Relaxed point defects in In2SnO5 (Cmcm)

Each is one defect in a periodic cell, named by the atoms that it adds and removes. Nearby atoms may have rearranged, and its site needn't be the most stable one. Unless it was free, the lattice is the bulk crystal's, which may come from another functional.

O in place of one In atom (In19O51Sn10, charge -3), loosely relaxed in r2SCAN:
80
Lattice="0 0 -10.5006 0 10.7266 0 10.0453 5.3633 0" pbc="T T T"
In 2.023 6.855 -9.841
In 6.046 6.877 -9.79
In 3.997 12.233 -9.786
In 8.027 12.237 -9.839
O 2.105 2.277 -9.61
O 4.03 7.538 -9.628
O 0.009 7.588 -9.641
O 7.917 7.684 -9.618
O 6.014 12.904 -9.627
O 5.987 4.845 -9.281
O 1.949 4.889 -9.28
O 4.082 10.199 -9.276
O 8.114 10.277 -9.273
O 0.21 10.108 -9.102
O 9.906 6.086 -8.614
Sn 1.976 3.421 -7.911
Sn 6.028 3.423 -7.871
O 2.05 8.032 -7.874
Sn 4.014 8.777 -7.865
Sn 8.054 8.806 -7.908
O 8.008 13.444 -7.896
O 4.083 2.729 -7.834
O 5.96 8.091 -7.825
Sn 0.01 8.573 -7.763
O 10.035 8.546 -7.552
O 2.343 4.792 -6.478
O 6.117 4.839 -6.466
In 10.039 6.58 -6.525
O 3.898 10.197 -6.466
O 7.683 10.172 -6.475
O -0.001 7.02 -6.439
O 10.027 15.189 -6.251
O 2.005 2.105 -6.231
O 8.04 7.483 -6.21
O 3.994 7.538 -6.094
O 6.056 12.906 -6.108
In 6.035 6.865 -5.952
In 4.013 12.224 -5.959
In 2.017 6.777 -5.934
In 8.032 12.158 -5.936
In 1.987 3.821 -4.618
In 8.049 9.2 -4.613
In 6.07 3.873 -4.55
In 3.968 9.233 -4.547
O 0.061 0.92 -4.443
O 4.042 3.201 -4.363
O 5.998 8.572 -4.36
O 1.923 8.618 -4.27
O 8.118 13.991 -4.27
O 10.042 8.946 -4.115
In 0.001 9.612 -4.09
O 2.079 5.88 -4.037
O 5.979 5.887 -4.033
O 4.086 11.25 -4.036
O 7.97 11.258 -4.039
O 2.043 2.541 -2.681
Sn 10.041 7.36 -2.749
O 8 7.902 -2.695
Sn 1.986 7.283 -2.622
Sn 6.016 7.328 -2.643
O 3.991 7.985 -2.633
Sn 4.027 12.687 -2.641
Sn 8.058 12.659 -2.621
O 6.052 13.358 -2.631
O -0.001 7.894 -2.529
O 10.014 5.418 -2.072
O 2.041 5.865 -1.227
O 6.008 5.923 -1.215
O 7.995 11.242 -1.226
O 4.02 11.282 -1.214
O 10.04 8.594 -1.124
O 4.016 3.262 -0.983
O 6.028 8.636 -0.995
O 2.016 8.591 -0.881
O 8.032 13.963 -0.869
In 1.939 3.804 -0.659
In 6.009 3.902 -0.709
In 8.102 9.188 -0.658
In 4.035 9.261 -0.708
In 0.006 9.347 -0.622

O in place of one In atom (In19O51Sn10, charge -2, atomic moments summing to 0.9 μB), loosely relaxed in r2SCAN:
80
Lattice="0 0 -10.5006 0 10.7266 0 10.0453 5.3633 0" pbc="T T T"
In 2.029 6.858 -9.838
In 6.048 6.874 -9.782
In 3.996 12.238 -9.781
In 8.014 12.22 -9.839
O 2.083 2.244 -9.566
O 4.029 7.536 -9.608
O 0 7.634 -9.633
O 7.957 7.611 -9.564
O 6.016 12.898 -9.611
O 6.026 4.841 -9.278
O 1.959 4.888 -9.277
O 4.04 10.204 -9.276
O 8.088 10.251 -9.273
O 0.037 10.172 -9.217
O 0.006 0.764 -8.881
Sn 2.003 3.437 -7.897
Sn 6.029 3.427 -7.866
O 2.026 8.079 -7.886
Sn 4.016 8.791 -7.863
Sn 8.04 8.799 -7.893
O 8.019 13.441 -7.891
O 4.082 2.751 -7.831
O 5.964 8.11 -7.823
Sn 0 8.571 -7.759
O 10.043 8.485 -7.602
O 2.293 4.807 -6.462
O 6.113 4.842 -6.462
O 3.916 10.206 -6.461
O 7.742 10.169 -6.459
In 0.002 1.327 -6.442
O -0.001 7.095 -6.372
O 10.017 15.319 -6.37
O 2.015 2.114 -6.228
O 8.037 7.474 -6.21
O 3.99 7.546 -6.11
O 6.056 12.911 -6.111
In 2.022 6.796 -5.919
In 6.026 6.863 -5.946
In 4.02 12.227 -5.949
In 8.023 12.16 -5.922
In 1.998 3.836 -4.587
In 8.041 9.204 -4.581
In 6.068 3.878 -4.546
In 3.973 9.241 -4.545
O 0.076 0.902 -4.421
O 4.043 3.197 -4.357
O 5.998 8.561 -4.356
O 1.918 8.616 -4.286
O 8.124 13.984 -4.282
O 10.043 8.913 -4.128
In 10.043 14.963 -4.135
O 2.106 5.885 -4.031
O 5.984 5.887 -4.029
O 4.075 11.252 -4.031
O 7.941 11.253 -4.032
Sn -0.001 1.982 -2.73
O 2.042 2.546 -2.668
O 8.004 7.901 -2.681
Sn 2.003 7.276 -2.621
Sn 6.021 7.317 -2.632
O 0 7.87 -2.552
O 3.999 7.999 -2.625
Sn 8.042 12.641 -2.618
Sn 4.024 12.681 -2.632
O 6.044 13.363 -2.626
O 10.006 5.402 -2.085
O 2.017 5.861 -1.218
O 5.99 5.915 -1.207
O 8.028 11.222 -1.22
O 4.036 11.277 -1.208
O 10.043 8.562 -1.092
O 6.041 8.608 -0.953
O 4.006 3.242 -0.949
O 2.022 8.576 -0.882
O 8.021 13.933 -0.877
In 6.002 3.898 -0.702
In 4.045 9.262 -0.701
In 10.044 14.616 -0.742
In 1.936 3.796 -0.646
In 8.11 9.159 -0.642

Sn in place of one O atom (In20O49Sn11, charge +2), loosely relaxed in r2SCAN:
80
Lattice="0 0 -10.5006 0 10.7266 0 10.0453 5.3633 0" pbc="T T T"
In 1.979 6.793 -9.752
In 6.024 6.848 -9.81
In 10.029 6.859 -9.816
In 3.989 12.228 -9.798
In 8.006 12.201 -9.793
O 1.989 2.145 -9.624
O 3.974 7.516 -9.605
O 8.035 7.523 -9.634
O 5.997 12.884 -9.622
O 10.035 12.898 -9.572
O 1.934 4.779 -9.338
O 5.955 4.84 -9.302
O 4.053 10.216 -9.313
O 8.103 10.192 -9.329
O 9.943 15.594 -9.194
O 3.999 2.733 -7.892
Sn 2.001 3.412 -7.902
Sn 6.007 3.431 -7.898
O 1.978 8.134 -7.877
O 6.002 8.123 -7.933
O 10.032 8.106 -7.9
Sn 3.994 8.796 -7.894
Sn 8.005 8.8 -7.921
O 8.019 13.483 -7.887
Sn 10.024 14.183 -7.811
O 2.007 4.819 -6.503
O 6.08 4.852 -6.51
O 3.969 10.215 -6.488
O 7.957 10.226 -6.53
O 0.013 10.259 -6.308
O 2.001 2.147 -6.159
O 4.002 7.518 -6.211
O 7.997 7.549 -6.2
O 6.009 12.918 -6.161
O 10.022 12.903 -6.157
In 1.999 6.811 -5.971
In 6.005 6.858 -6.001
In 10.003 6.945 -6.027
In 4.019 12.223 -5.973
In 8.004 12.224 -5.988
In 1.985 3.849 -4.587
In 6.056 3.936 -4.601
In 4.012 9.217 -4.627
In 7.963 9.312 -4.616
O 9.996 8.597 -4.48
In 0.01 9.172 -4.529
O 4.034 3.263 -4.383
O 2.016 8.466 -4.42
O 5.977 8.59 -4.401
O 8.051 13.984 -4.322
O 6.008 5.934 -4.071
O 8.021 11.31 -4.071
O 1.99 5.843 -4.04
O 4.015 11.285 -4.003
Sn 9.749 7.209 -2.819
O 2.037 2.414 -2.693
Sn 5.97 7.333 -2.657
O 7.9 8.134 -2.68
Sn 4.135 12.817 -2.677
Sn 2.009 7.251 -2.64
O 0.013 7.978 -2.61
O 3.987 7.995 -2.63
Sn 8.05 12.684 -2.632
O 6.069 13.413 -2.635
Sn 1.996 10.728 -2.491
O 3.718 11.244 -1.31
O 0.289 0.428 -1.178
O 1.982 5.897 -1.196
O 6.068 5.926 -1.242
O 7.979 11.284 -1.228
O 10 8.459 -1.058
O 2.002 8.666 -0.971
O 4.003 3.21 -0.933
O 6.016 8.581 -0.903
O 8.02 13.943 -0.901
In 1.936 3.835 -0.766
In 6.025 3.921 -0.7
In 8.037 9.266 -0.741
In 4.056 9.161 -0.631
In 9.988 14.517 -0.553

Sn in place of one O atom (In20O49Sn11, charge +4), relaxed in r2SCAN:
80
Lattice="0 0 -10.5006 0 10.7266 0 10.0453 5.3633 0" pbc="T T T"
In 5.988 6.825 -9.811
In 10.014 6.891 -9.803
In 3.977 12.24 -9.807
In 8.012 12.212 -9.792
In 1.977 6.805 -9.656
O 3.941 7.588 -9.66
O 1.983 2.179 -9.64
O 8.002 7.541 -9.644
O 0.018 7.588 -9.622
O 6.005 12.879 -9.607
O 4.063 10.237 -9.367
O 2.167 4.824 -9.253
O 6.102 4.828 -9.274
O 8.097 10.222 -9.268
O 10.024 15.612 -9.244
O 4 2.705 -7.885
Sn 2.015 3.378 -7.901
Sn 6.007 3.403 -7.885
O 5.981 8.078 -7.921
O 10.029 8.115 -7.932
O 1.993 8.16 -7.864
Sn 4.026 8.833 -7.925
Sn 7.984 8.78 -7.917
O 8.046 13.458 -7.858
Sn 10.013 14.195 -7.843
O 1.854 4.772 -6.488
O 5.869 4.805 -6.487
O 7.983 10.146 -6.477
O 4.072 10.211 -6.49
O 10.009 15.57 -6.293
O 1.991 2.117 -6.181
In 10.022 6.882 -6.15
O 0.028 7.508 -6.166
O 3.993 7.537 -6.175
O 8.013 7.478 -6.229
O 6.014 12.863 -6.153
In 2.036 6.765 -6.078
In 6.02 6.798 -5.998
In 8.003 12.146 -5.988
In 4.003 12.212 -5.993
In 4.116 9.169 -4.66
In 1.985 3.881 -4.587
In 6.025 3.882 -4.588
In 8.029 9.205 -4.588
In 9.99 14.36 -4.595
O 4.002 3.179 -4.396
O 10.029 8.288 -4.417
O 6.056 8.533 -4.352
O 8 13.884 -4.356
O 2.035 8.817 -4.165
O 2.024 5.943 -4.111
O 6.17 5.884 -4.062
O 8.139 11.21 -4.058
O 3.699 11.217 -3.975
Sn 1.925 10.623 -2.767
Sn 2.021 7.28 -2.65
O 4.019 7.957 -2.656
Sn 4.067 12.802 -2.652
O 6.028 13.321 -2.661
O 10.032 13.279 -2.652
O 1.998 2.823 -2.619
Sn 6.018 7.267 -2.639
O 8.035 8.016 -2.609
Sn 8.026 12.613 -2.642
Sn 10.011 7.528 -2.512
O 3.507 11.242 -1.407
O 0.077 0.563 -1.294
O 1.963 9.001 -1.317
O 5.934 5.885 -1.22
O 7.888 11.27 -1.203
O 1.967 6.035 -1.128
O 4.043 3.165 -0.886
O 6.015 8.562 -0.942
O 8.021 13.925 -0.945
O -0.001 3.316 -0.845
In 6.051 3.891 -0.677
In 2.052 3.97 -0.679
In 4.055 9.205 -0.703
In 7.981 9.283 -0.667
In 9.955 14.579 -0.621

Sn in place of one O atom (In20O49Sn11, charge +6), loosely relaxed in r2SCAN:
80
Lattice="0 0 -10.5006 0 10.7266 0 10.0453 5.3633 0" pbc="T T T"
In 5.977 6.799 -9.778
In 8.008 12.193 -9.778
In 4.005 12.243 -9.75
O 1.988 2.143 -9.603
In 1.966 6.786 -9.646
In 9.997 6.943 -9.634
O 7.98 7.533 -9.6
O 0.012 7.593 -9.621
O 3.932 7.562 -9.615
O 6.019 12.884 -9.597
O 10.019 15.63 -9.424
O 6.148 4.818 -9.274
O 4.1 10.241 -9.308
O 8.161 10.205 -9.274
O 2.14 4.807 -9.25
O 4.011 2.727 -7.877
Sn 2.03 3.387 -7.877
Sn 6.027 3.421 -7.873
O 5.954 8.075 -7.893
O 1.975 8.202 -7.883
O 10.019 8.172 -7.882
Sn 4.01 8.843 -7.88
Sn 7.935 8.811 -7.891
O 8.062 13.491 -7.863
Sn 10.011 14.242 -7.887
O 1.84 4.784 -6.49
O 5.853 4.822 -6.48
O 7.85 10.19 -6.482
O 4.039 10.237 -6.444
O 10.006 15.613 -6.333
O 1.996 2.13 -6.162
O 7.994 7.521 -6.195
O 0.034 7.565 -6.162
In 1.994 6.767 -6.127
In 10.006 6.925 -6.139
O 3.948 7.557 -6.144
O 6.024 12.888 -6.136
In 6.004 6.804 -5.985
In 4.012 12.243 -6.005
In 8.023 12.177 -5.989
In 4.096 9.162 -4.664
In 2.01 3.908 -4.601
In 6.034 3.897 -4.585
In 7.979 9.24 -4.605
In 9.96 14.409 -4.591
O 10.033 8.37 -4.458
O 4.005 3.185 -4.384
O 6.025 8.548 -4.307
O 8.002 13.896 -4.324
O 6.154 5.898 -4.053
O 2.04 5.988 -4.139
O 8.2 11.221 -4.07
O 1.971 9.016 -4.042
O 3.589 11.24 -3.909
O 6.026 13.307 -2.655
O 1.984 2.722 -2.626
Sn 2.007 7.238 -2.624
Sn 5.997 7.264 -2.626
Sn 9.998 7.594 -2.608
O 0.009 7.887 -2.632
O 3.965 8.007 -2.636
O 8.037 8.029 -2.607
Sn 2.199 10.486 -2.61
Sn 8.019 12.587 -2.643
Sn 4.076 12.844 -2.631
O 0.271 0.249 -2.505
O 3.595 11.238 -1.33
O 5.879 5.885 -1.209
O 1.984 8.986 -1.198
O 7.929 11.243 -1.196
O 1.92 5.979 -1.119
O 8.006 13.917 -0.975
O 4.029 3.166 -0.868
O 6.033 8.532 -0.93
O 0.005 3.067 -0.787
In 6.05 3.893 -0.671
In 7.987 9.256 -0.652
In 9.949 14.469 -0.695
In 2.044 3.917 -0.643
In 4.11 9.161 -0.59

Sn in place of one O atom (In20O49Sn11, charge -2), loosely relaxed in r2SCAN:
80
Lattice="0 0 -10.5006 0 10.7266 0 10.0453 5.3633 0" pbc="T T T"
In 10.038 6.855 -9.874
In 4.08 12.136 -9.894
In 8.04 12.229 -9.861
O 2.044 2.066 -9.754
In 6.037 6.815 -9.787
In 2.013 6.714 -9.738
O 6.036 12.916 -9.665
O 10.043 12.974 -9.689
O 4.007 7.513 -9.618
O 8.088 7.574 -9.516
O 2.874 4.773 -9.422
O 6.281 4.818 -9.295
O 0.113 10.236 -9.275
O 4.095 10.162 -9.294
O 7.583 10.245 -9.336
Sn 2.205 3.377 -8.056
O 4.088 2.589 -7.91
Sn 6.061 3.413 -7.9
Sn 0.066 5.019 -7.94
O 5.962 7.994 -7.868
O 1.995 8.074 -7.872
Sn 0 8.792 -7.893
Sn 3.981 8.752 -7.888
O 8.046 13.439 -7.887
Sn 7.804 8.917 -7.769
O 5.848 4.82 -6.495
O 1.934 4.896 -6.505
O 3.815 10.154 -6.484
O 9.944 15.573 -6.48
O 7.187 10.209 -6.309
O 1.996 2.172 -6.213
O 6.029 12.917 -6.152
O 4.027 7.512 -6.127
O 8.048 7.512 -6.124
O 10.041 12.908 -6.133
In 8.011 12.139 -5.985
In 4.034 12.155 -5.988
In 0.009 1.485 -5.909
In 6.029 6.8 -5.92
In 2.023 6.904 -5.876
In 6.013 3.836 -4.576
In 1.995 3.87 -4.587
In 4.015 9.212 -4.553
In 10.028 14.612 -4.557
In 7.965 9.248 -4.529
O 3.993 3.181 -4.38
O 10.02 8.591 -4.365
O 8.033 13.919 -4.38
O 5.992 8.503 -4.297
O 2.004 8.566 -4.328
O 4.14 11.224 -4.078
O 8.297 11.243 -4.062
O 0.107 0.535 -4.023
O 6.149 5.835 -4.017
O 2.097 5.869 -3.998
Sn 4.041 12.629 -2.676
Sn 8.073 12.664 -2.668
O 6.054 13.275 -2.689
O 2.013 2.6 -2.645
Sn 1.994 7.291 -2.591
Sn 6.02 7.258 -2.614
Sn 10.041 7.335 -2.632
O 4.008 7.92 -2.614
O 0.011 8.019 -2.643
O 8.032 7.985 -2.619
O 9.908 5.894 -1.251
O 4.028 11.18 -1.29
O 8.089 11.243 -1.258
O 1.796 5.872 -1.188
O 5.899 5.861 -1.206
O 4.077 3.144 -1
O 8.046 13.936 -0.96
O 0.02 3.236 -0.889
O 6.04 8.508 -0.896
O 2.02 8.561 -0.914
In 2.1 3.867 -0.743
In 6.053 3.86 -0.728
In 4.027 9.178 -0.699
In 8.021 9.241 -0.681
In 0.023 9.251 -0.705

Sn in place of one O atom (In20O49Sn11, charge +3, atomic moments summing to 0.7 μB), loosely relaxed in r2SCAN:
80
Lattice="0 0 -10.5006 0 10.7266 0 10.0453 5.3633 0" pbc="T T T"
In 5.986 6.827 -9.811
In 10.01 6.893 -9.794
In 3.974 12.24 -9.81
In 8.007 12.22 -9.791
O 3.938 7.585 -9.665
O 1.978 2.178 -9.637
In 1.975 6.796 -9.646
O 8.002 7.546 -9.644
O 0.018 7.583 -9.627
O 5.997 12.883 -9.61
O 4.07 10.234 -9.366
O 2.214 4.82 -9.254
O 6.128 4.83 -9.273
O 0 10.245 -9.268
O 8.12 10.226 -9.272
O 3.997 2.699 -7.881
Sn 2.014 3.384 -7.895
Sn 6.006 3.401 -7.885
O 5.978 8.086 -7.925
O 10.029 8.116 -7.92
O 1.993 8.155 -7.867
Sn 4.018 8.829 -7.925
Sn 7.983 8.788 -7.916
O 8.043 13.464 -7.864
Sn 10.017 14.196 -7.853
O 1.822 4.781 -6.489
O 5.837 4.805 -6.485
O 4.065 10.204 -6.483
O 7.946 10.156 -6.478
O 10.005 15.587 -6.33
O 1.994 2.122 -6.171
O 0.026 7.528 -6.154
O 3.993 7.528 -6.179
O 8.011 7.489 -6.228
In 2.023 6.775 -6.055
In 10.018 6.891 -6.133
O 6.017 12.861 -6.15
In 6.022 6.799 -6.002
In 4.009 12.207 -5.99
In 8.018 12.155 -5.98
In 4.111 9.152 -4.658
In 1.986 3.872 -4.593
In 6.028 3.878 -4.587
In 8.014 9.209 -4.592
In 9.984 14.42 -4.593
O 4.004 3.179 -4.39
O 10.022 8.31 -4.413
O 6.047 8.529 -4.352
O 8.005 13.877 -4.358
O 2.042 8.756 -4.202
O 2.046 5.92 -4.098
O 6.203 5.881 -4.063
O 8.173 11.203 -4.052
O 3.743 11.206 -3.967
Sn 1.935 10.617 -2.783
Sn 2.017 7.276 -2.654
O 4.023 7.938 -2.653
O 6.03 13.323 -2.659
O 1.997 2.799 -2.618
Sn 6.022 7.264 -2.637
O 8.027 8.03 -2.605
Sn 8.029 12.611 -2.644
Sn 4.071 12.799 -2.646
O 10.032 13.279 -2.645
Sn 10.002 7.536 -2.512
O 3.532 11.242 -1.405
O 0.041 0.578 -1.29
O 1.969 8.998 -1.327
O 5.913 5.878 -1.221
O 7.846 11.269 -1.202
O 1.948 6.032 -1.125
O 4.041 3.178 -0.889
O 6.012 8.558 -0.936
O 8.025 13.923 -0.942
O 10.044 8.691 -0.842
In 6.056 3.887 -0.677
In 2.053 3.967 -0.678
In 4.053 9.204 -0.707
In 7.976 9.286 -0.669
In 9.96 14.575 -0.637

Sn in place of one O atom (In20O49Sn11, charge +5, atomic moments summing to 0.7 μB), loosely relaxed in r2SCAN:
80
Lattice="0 0 -10.5006 0 10.7266 0 10.0453 5.3633 0" pbc="T T T"
In 5.98 6.803 -9.78
In 4.005 12.238 -9.758
In 8.015 12.201 -9.782
In 1.962 6.786 -9.654
O 1.991 2.144 -9.604
In 9.998 6.943 -9.645
O 7.982 7.536 -9.597
O 0.013 7.602 -9.629
O 3.933 7.557 -9.618
O 6.019 12.881 -9.596
O 10.02 15.634 -9.416
O 2.128 4.804 -9.256
O 6.131 4.819 -9.27
O 4.092 10.237 -9.311
O 8.16 10.209 -9.275
O 4.013 2.723 -7.876
Sn 2.032 3.387 -7.877
Sn 6.025 3.416 -7.871
O 5.955 8.08 -7.894
O 1.975 8.193 -7.883
O 10.021 8.166 -7.882
Sn 4.007 8.837 -7.883
Sn 7.938 8.814 -7.89
O 8.06 13.49 -7.862
Sn 10.012 14.246 -7.885
O 1.849 4.786 -6.487
O 5.867 4.822 -6.481
O 7.87 10.199 -6.485
O 4.031 10.232 -6.45
O 10.001 15.621 -6.338
O 1.999 2.134 -6.158
O 7.994 7.526 -6.197
In 1.988 6.773 -6.114
In 10.008 6.931 -6.123
O 0.032 7.58 -6.149
O 3.95 7.551 -6.147
O 6.023 12.885 -6.136
In 6.004 6.808 -5.984
In 4.013 12.237 -5.996
In 8.029 12.189 -5.983
In 4.094 9.158 -4.662
In 2.007 3.906 -4.59
In 6.035 3.897 -4.584
In 7.978 9.245 -4.604
In 9.958 14.445 -4.577
O 4.008 3.191 -4.38
O 10.025 8.385 -4.45
O 6.025 8.545 -4.323
O 8.003 13.898 -4.33
O 6.156 5.896 -4.054
O 2.043 5.981 -4.133
O 8.176 11.226 -4.066
O 1.982 8.997 -4.045
O 3.626 11.236 -3.918
O 6.032 13.317 -2.651
O 1.98 2.7 -2.626
Sn 2.008 7.243 -2.625
Sn 5.999 7.266 -2.628
Sn 9.979 7.557 -2.609
O 0.005 7.881 -2.633
O 3.981 7.982 -2.638
O 8.021 8.043 -2.61
Sn 2.181 10.51 -2.618
Sn 8.024 12.595 -2.639
Sn 4.082 12.838 -2.631
O 0.209 0.197 -2.485
O 3.621 11.235 -1.333
O 5.913 5.883 -1.21
O 1.994 8.975 -1.208
O 7.923 11.245 -1.198
O 1.923 5.975 -1.123
O 8.008 13.914 -0.961
O 4.031 3.17 -0.869
O 6.031 8.53 -0.918
O 10.043 8.436 -0.795
In 2.037 3.913 -0.656
In 6.052 3.891 -0.668
In 7.986 9.258 -0.656
In 9.951 14.5 -0.706
In 4.104 9.159 -0.599

Sn in place of one O atom (In20O49Sn11, charge -1, atomic moments summing to 0.7 μB), loosely relaxed in r2SCAN:
80
Lattice="0 0 -10.5006 0 10.7266 0 10.0453 5.3633 0" pbc="T T T"
In 10.035 6.841 -9.885
In 4.072 12.136 -9.894
In 8.026 12.24 -9.87
O 2.033 2.064 -9.754
In 2.023 6.733 -9.754
In 6.04 6.815 -9.788
O 6.026 12.917 -9.657
O 10.04 12.95 -9.674
O 4.015 7.515 -9.611
O 8.092 7.565 -9.519
O 2.835 4.776 -9.425
O 6.278 4.817 -9.298
O 0.108 10.223 -9.279
O 4.109 10.163 -9.294
O 7.652 10.247 -9.338
Sn 2.19 3.37 -8.055
O 4.075 2.598 -7.911
Sn 6.054 3.417 -7.901
Sn 0.067 5.039 -7.889
O 5.971 7.998 -7.869
O 1.997 8.071 -7.872
Sn 0 8.785 -7.891
Sn 3.987 8.756 -7.886
O 8.043 13.439 -7.886
Sn 7.816 8.902 -7.779
O 5.848 4.822 -6.495
O 1.912 4.894 -6.49
O 3.812 10.156 -6.481
O 9.948 15.566 -6.479
O 7.214 10.207 -6.315
O 1.986 2.17 -6.211
O 6.021 12.918 -6.16
O 4.036 7.515 -6.13
O 8.061 7.508 -6.125
O 10.043 12.896 -6.136
In 4.027 12.157 -5.989
In 8.001 12.152 -5.979
In 0.012 1.474 -5.896
In 6.036 6.803 -5.921
In 2.035 6.909 -5.872
In 6.01 3.843 -4.578
In 1.996 3.872 -4.575
In 4.018 9.217 -4.552
In 10.029 14.606 -4.558
In 7.968 9.251 -4.526
O 3.992 3.178 -4.382
O 10.02 8.589 -4.362
O 8.031 13.918 -4.384
O 5.997 8.504 -4.297
O 2.006 8.567 -4.326
O 4.144 11.228 -4.08
O 8.3 11.247 -4.064
O 0.112 0.527 -4.018
O 6.155 5.839 -4.018
O 2.114 5.873 -3.998
Sn 4.042 12.628 -2.677
Sn 8.071 12.667 -2.671
O 6.054 13.288 -2.69
O 2.011 2.598 -2.65
Sn 1.996 7.292 -2.591
Sn 6.02 7.259 -2.614
Sn 10.04 7.329 -2.632
O 4.008 7.931 -2.613
O 0.011 8.022 -2.643
O 8.035 7.983 -2.621
O 9.906 5.885 -1.256
O 4.019 11.182 -1.291
O 8.069 11.248 -1.264
O 1.78 5.872 -1.194
O 5.89 5.865 -1.206
O 4.072 3.143 -1.002
O 8.043 13.936 -0.96
O 0.019 3.23 -0.897
O 6.046 8.51 -0.898
O 2.022 8.552 -0.904
In 2.094 3.867 -0.754
In 6.047 3.864 -0.73
In 0.023 9.242 -0.706
In 4.032 9.182 -0.698
In 8.025 9.245 -0.691

Sn in place of one In atom (In19O50Sn11, charge +1), loosely relaxed in r2SCAN:
80
Lattice="0 0 -10.5006 0 10.7266 0 10.0453 5.3633 0" pbc="T T T"
In 2 6.846 -9.791
In 6.018 6.826 -9.81
Sn 10.044 6.874 -9.807
In 4.026 12.191 -9.81
In 8.045 12.208 -9.791
O 1.959 2.09 -9.609
O 4.01 7.504 -9.592
O 8.084 7.452 -9.608
O 0 7.584 -9.595
O 6.035 12.867 -9.592
O 1.997 4.805 -9.298
O 6.023 4.816 -9.291
O 4.022 10.181 -9.291
O 8.049 10.167 -9.298
O -0.001 10.283 -9.263
O 0.001 2.678 -7.96
O 3.993 2.715 -7.911
Sn 2.013 3.414 -7.874
Sn 6.02 3.406 -7.883
O 2.003 8.115 -7.88
O 6.051 8.079 -7.911
Sn 0 8.796 -7.861
Sn 4.024 8.77 -7.883
Sn 8.032 8.776 -7.874
O 8.042 13.477 -7.88
O 1.965 4.83 -6.476
O 5.996 4.818 -6.474
O 4.044 10.182 -6.474
O 8.076 10.192 -6.476
O 10.042 15.564 -6.453
O 1.993 2.156 -6.168
O 0 7.526 -6.156
O 4.029 7.509 -6.177
O 8.052 7.517 -6.169
O 6.016 12.872 -6.177
In 6.036 6.833 -5.958
In 2.011 6.85 -5.953
In 4.009 12.197 -5.958
In 8.035 12.213 -5.954
In 0 1.475 -5.919
In 2.007 3.898 -4.553
In 6.016 3.882 -4.553
In 4.029 9.246 -4.552
In 8.038 9.261 -4.554
In -0.001 9.233 -4.544
O 0 3.208 -4.342
O 4.004 3.208 -4.341
O 2.017 8.578 -4.349
O 6.04 8.571 -4.341
O 8.027 13.939 -4.349
O 0.002 0.522 -3.992
O 2.023 5.908 -4.033
O 6.057 5.9 -4.039
O 3.992 11.264 -4.039
O 8.028 11.27 -4.033
Sn 0 1.963 -2.624
O 1.989 2.646 -2.607
Sn 2.01 7.328 -2.629
Sn 6.031 7.309 -2.629
O 0 8.011 -2.626
O 4.025 7.992 -2.62
O 8.056 8.009 -2.607
Sn 4.015 12.672 -2.629
Sn 8.035 12.689 -2.629
O 6.021 13.355 -2.621
O 1.969 5.92 -1.213
O 6.038 5.894 -1.225
O 4.008 11.257 -1.225
O 8.076 11.282 -1.213
O 0 0.58 -1.147
O 4.008 3.196 -0.892
O 2.005 8.591 -0.908
O 6.038 8.559 -0.891
O 8.04 13.953 -0.908
O 0 3.167 -0.81
In 2.021 3.91 -0.726
In 6.023 3.876 -0.706
In -0.001 9.243 -0.702
In 4.023 9.24 -0.706
In 8.025 9.273 -0.726

In in place of one O atom (In21O49Sn10, charge +1), relaxed in r2SCAN:
80
Lattice="0 0 -10.5006 0 10.7266 0 10.0453 5.3633 0" pbc="T T T"
In 5.959 6.78 -9.849
In 10.015 6.763 -9.77
In 2.095 6.853 -9.846
O 7.975 7.43 -9.805
In 3.928 12.221 -9.791
In 7.936 12.172 -9.843
O 4.045 7.6 -9.628
O 5.975 12.85 -9.614
O 1.895 2.244 -9.482
O 2.671 4.888 -9.409
O 6.094 4.787 -9.291
O 4.05 10.218 -9.285
O 10.042 12.438 -9.313
O 10.042 15.383 -9.335
O 8.217 10.125 -9.207
O 4.041 2.687 -7.874
Sn 6.027 3.386 -7.878
Sn 2.204 3.66 -7.871
O 6.041 8.014 -7.874
O 2.042 8.092 -7.879
Sn 8.058 8.425 -7.884
Sn -0.001 8.665 -7.877
Sn 4.038 8.814 -7.877
In 9.969 10.641 -7.869
O 8.008 13.39 -7.878
O 6.118 4.783 -6.463
O 8.209 10.128 -6.549
O 3.972 10.218 -6.469
O 10.042 12.454 -6.426
O 10.03 15.389 -6.421
O 1.896 2.243 -6.264
O 2.694 4.888 -6.338
O 4.049 7.599 -6.129
O 5.976 12.846 -6.143
In 10.024 6.76 -5.966
O 7.99 7.427 -5.963
In 3.934 12.22 -5.956
In 2.1 6.85 -5.911
In 5.966 6.778 -5.914
In 7.937 12.175 -5.905
In 6.005 3.849 -4.552
In 2.031 3.893 -4.543
In 8.035 9.182 -4.542
In 3.999 9.253 -4.545
In 10.02 14.642 -4.451
O 0.019 3.223 -4.356
O 1.956 8.538 -4.378
O 8.048 13.864 -4.379
O 4.013 3.156 -4.33
O 6.001 8.577 -4.31
O 0.058 0.552 -4.021
O 1.816 5.892 -4.03
O 5.918 5.856 -4.011
O 7.975 11.199 -4.036
O 3.94 11.251 -4.038
Sn 0.02 1.995 -2.625
O 2.01 2.656 -2.628
Sn 1.969 7.287 -2.628
Sn 5.992 7.3 -2.631
O 8.037 7.94 -2.631
O 3.952 7.971 -2.629
Sn 3.994 12.647 -2.623
Sn 8.006 12.61 -2.624
O 6.037 13.326 -2.622
O 10.003 13.361 -2.627
O 5.929 5.855 -1.251
O 0.031 0.563 -1.22
O 1.831 5.891 -1.227
O 7.961 11.199 -1.215
O 3.86 11.254 -1.208
O 5.998 8.583 -0.961
O 0.018 3.23 -0.9
O 4.012 3.158 -0.919
O 1.954 8.539 -0.875
O 8.054 13.863 -0.867
In 10.022 14.652 -0.811
In 6.007 3.849 -0.7
In 2.029 3.891 -0.706
In 8.033 9.181 -0.716
In 4.001 9.256 -0.711
